Relaxed structures from a DFT study of gaseous OsO2F2; name: difluorodioxoosmium

They can include metastable forms and fragments. An ion may have rearranged or come apart. Learned potentials proposed many of the starting structures.

The neutral form of OsO2F2 (2 F, 2 O and 1 Os atoms, singlet), relaxed in ωB97X-D3(BJ):
5
pbc="F F F"
Os -0.235 0.078 0.017
O -1.262 -0.125 -1.278
O -0.767 0.795 1.423
F 1.454 0.692 -0.505
F 0.81 -1.44 0.343

The cation of OsO2F2 (2 F, 2 O and 1 Os atoms, charge +1, doublet), relaxed in ωB97X-D3(BJ):
5
pbc="F F F"
Os -0.138 0.046 0.013
O -1.238 -0.115 -1.202
O -0.713 0.753 1.384
F 1.386 0.831 -0.563
F 0.703 -1.514 0.368

The anion of OsO2F2 (2 F, 2 O and 1 Os atoms, charge -1, doublet), relaxed in ωB97X-D3(BJ):
5
pbc="F F F"
Os -0.209 0.077 0.011
O -0.951 1.062 -1.154
O -1.296 -0.23 1.276
F 1.378 0.108 -1.138
F 1.078 -1.016 1.004
